Relaxed structures from a DFT study of these cases:
- Ni in place of one Rh atom 0.2 Å below the Al/Rh-terminated RhAl(110) surface
- Ni in place of one Rh atom 2.3 Å below the Al/Rh-terminated RhAl(110) surface
- Ni in place of one Rh atom 4.3 Å below the Al/Rh-terminated RhAl(110) surface

They can include metastable forms, forms that only their symmetry keeps from distorting, and reference structures, such as a clean host or a free molecule. Many lattices were held, and may come from another functional. Learned potentials proposed many of the starting structures, and made any amorphous part.

A slab (36 Al, 1 Ni and 35 Rh atoms), relaxed in rev-vdW-DF2 with the first 24 atoms held:
72
Lattice="8.9631 0 0 -2.9877 8.4505 0 0 0 24.1" pbc="T T F"
Rh 4.482 0 5.5
Al 1.992 0.704 5.5
Rh -0.498 1.408 5.5
Al 5.975 2.113 5.5
Rh 3.486 2.817 5.5
Al 0.996 3.521 5.5
Rh -1.494 4.225 5.5
Al 4.979 4.929 5.5
Rh 2.49 5.634 5.5
Al 0 6.338 5.5
Rh -2.49 7.042 5.5
Al 3.984 7.746 5.5
Al 0 0 7.613
Rh 6.473 0.704 7.613
Al 3.984 1.408 7.613
Rh 1.494 2.113 7.613
Al -0.996 2.817 7.613
Rh 5.477 3.521 7.613
Al 2.988 4.225 7.613
Rh 0.498 4.929 7.613
Al -1.992 5.634 7.613
Rh 4.482 6.338 7.613
Al 1.992 7.042 7.613
Rh -0.498 7.746 7.613
Rh 4.483 0.001 9.719
Al 1.992 0.704 9.712
Rh 8.464 1.408 9.719
Al 5.975 2.112 9.713
Rh 3.485 2.816 9.718
Al 0.996 3.52 9.713
Rh -1.494 4.225 9.721
Al 4.98 4.929 9.713
Rh 2.49 5.634 9.721
Al 0 6.339 9.713
Rh -2.489 7.043 9.718
Al 3.984 7.747 9.713
Al 0.001 0 11.842
Rh 6.474 0.704 11.822
Al 3.983 1.408 11.842
Rh 1.493 2.11 11.817
Al 7.966 2.817 11.839
Rh 5.477 3.521 11.819
Al 2.988 4.225 11.838
Rh 0.498 4.929 11.817
Al -1.992 5.634 11.838
Rh 4.483 6.338 11.819
Al 1.994 7.043 11.839
Rh -0.496 7.748 11.817
Rh -0.497 1.41 13.902
Rh 3.48 2.817 13.899
Rh -1.474 4.233 13.905
Rh 2.471 5.626 13.905
Rh -2.483 7.042 13.899
Rh 1.493 8.448 13.902
Al 1.992 0.704 13.98
Al 5.975 2.115 13.973
Al 0.995 3.522 13.962
Al 4.98 4.929 13.968
Al 0.002 6.337 13.962
Al 3.985 7.743 13.973
Ni 0.498 4.929 15.891
Rh 6.474 0.704 15.964
Rh 1.478 2.153 15.964
Rh 5.484 3.529 15.958
Rh 4.475 6.329 15.958
Rh -0.481 7.705 15.964
Al 3.985 1.413 16.145
Al -0.999 2.835 16.148
Al 1.995 7.024 16.148
Al 5.974 8.446 16.144
Al 2.979 4.237 16.151
Al -1.983 5.622 16.151

A slab (36 Al, 1 Ni and 35 Rh atoms), relaxed in rev-vdW-DF2 with the first 24 atoms held:
72
Lattice="8.9631 0 0 -2.9877 8.4505 0 0 0 24.1" pbc="T T F"
Rh 4.482 0 5.5
Al 1.992 0.704 5.5
Rh -0.498 1.408 5.5
Al 5.975 2.113 5.5
Rh 3.486 2.817 5.5
Al 0.996 3.521 5.5
Rh -1.494 4.225 5.5
Al 4.979 4.929 5.5
Rh 2.49 5.634 5.5
Al 0 6.338 5.5
Rh -2.49 7.042 5.5
Al 3.984 7.746 5.5
Al 0 0 7.613
Rh 6.473 0.704 7.613
Al 3.984 1.408 7.613
Rh 1.494 2.113 7.613
Al -0.996 2.817 7.613
Rh 5.477 3.521 7.613
Al 2.988 4.225 7.613
Rh 0.498 4.929 7.613
Al -1.992 5.634 7.613
Rh 4.482 6.338 7.613
Al 1.992 7.042 7.613
Rh -0.498 7.746 7.613
Al 1.993 0.705 9.712
Rh -0.498 1.408 9.721
Al 5.974 2.112 9.712
Rh 3.485 2.818 9.719
Al 0.996 3.521 9.711
Rh -1.495 4.225 9.721
Al 4.978 4.929 9.711
Rh 2.49 5.634 9.724
Al 0.001 6.338 9.711
Rh -2.489 7.042 9.721
Al 3.983 7.746 9.712
Rh 1.494 8.45 9.719
Al 0.001 0.001 11.837
Rh 6.471 0.7 11.818
Al 3.984 1.408 11.838
Rh 1.496 2.116 11.818
Al 7.966 2.816 11.837
Rh 5.472 3.522 11.817
Al 2.984 4.234 11.849
Rh 0.515 4.935 11.831
Al -1.992 5.634 11.835
Rh 4.464 6.332 11.831
Al 1.995 7.033 11.849
Rh -0.493 7.745 11.817
Rh -0.498 1.408 13.891
Rh 3.476 2.836 13.89
Rh -1.492 4.228 13.887
Ni 2.49 5.634 13.887
Rh 6.471 7.039 13.887
Rh 1.504 8.432 13.89
Al 1.991 0.703 13.964
Al 5.976 2.114 13.964
Al 1.001 3.532 13.961
Al 4.966 4.933 13.96
Al 0.013 6.335 13.96
Al 3.978 7.735 13.961
Rh 5.472 3.527 15.947
Rh 0.522 4.94 15.933
Rh 4.457 6.328 15.933
Rh -0.493 7.74 15.947
Rh 6.471 0.697 15.95
Rh 1.496 2.12 15.95
Al -0.998 2.823 16.138
Al -1.992 5.634 16.139
Al -2.986 8.444 16.138
Al 3.983 1.408 16.157
Al 2.985 4.23 16.161
Al 1.994 7.037 16.161

A slab (36 Al, 1 Ni and 35 Rh atoms), relaxed in rev-vdW-DF2 with the first 24 atoms held:
72
Lattice="8.9631 0 0 -2.9877 8.4505 0 0 0 24.1" pbc="T T F"
Rh 4.482 0 5.5
Al 1.992 0.704 5.5
Rh -0.498 1.408 5.5
Al 5.975 2.113 5.5
Rh 3.486 2.817 5.5
Al 0.996 3.521 5.5
Rh -1.494 4.225 5.5
Al 4.979 4.929 5.5
Rh 2.49 5.634 5.5
Al 0 6.338 5.5
Rh -2.49 7.042 5.5
Al 3.984 7.746 5.5
Al 0 0 7.613
Rh 6.473 0.704 7.613
Al 3.984 1.408 7.613
Rh 1.494 2.113 7.613
Al -0.996 2.817 7.613
Rh 5.477 3.521 7.613
Al 2.988 4.225 7.613
Rh 0.498 4.929 7.613
Al -1.992 5.634 7.613
Rh 4.482 6.338 7.613
Al 1.992 7.042 7.613
Rh -0.498 7.746 7.613
Al 1.992 0.704 9.708
Rh -0.495 1.413 9.72
Al 5.975 2.112 9.711
Rh 3.482 2.819 9.72
Al 0.993 3.53 9.72
Rh -1.478 4.23 9.73
Al 4.98 4.929 9.711
Rh 2.474 5.628 9.73
Al 0.003 6.329 9.72
Rh -2.486 7.039 9.72
Al 3.984 7.747 9.711
Rh 1.491 8.445 9.72
Rh 6.474 0.704 11.811
Al 3.985 1.409 11.833
Rh 1.488 2.13 11.808
Al -0.987 2.829 11.832
Rh 5.483 3.524 11.811
Al 2.974 4.229 11.831
Ni 0.498 4.929 11.816
Al -1.977 5.63 11.831
Rh 4.477 6.335 11.811
Al 1.984 7.03 11.832
Rh -0.491 7.728 11.809
Al 5.974 8.45 11.833
Rh -0.495 1.413 13.881
Rh 3.48 2.819 13.88
Al 0.994 3.525 13.95
Rh -1.478 4.23 13.868
Rh 2.475 5.628 13.868
Rh -2.483 7.04 13.88
Rh 1.491 8.445 13.881
Al 1.992 0.704 13.963
Al 5.975 2.113 13.96
Al 4.98 4.929 13.96
Al 0.003 6.333 13.95
Al 3.985 7.745 13.96
Rh 6.474 0.704 15.948
Rh 1.494 2.115 15.95
Rh 5.476 3.522 15.948
Rh 0.499 4.929 15.94
Rh 4.484 6.337 15.948
Rh -0.498 7.743 15.95
Al 0.002 0 16.14
Al 3.982 1.408 16.14
Al -0.995 2.817 16.144
Al 2.988 4.225 16.145
Al -1.99 5.634 16.145
Al 1.992 7.042 16.144
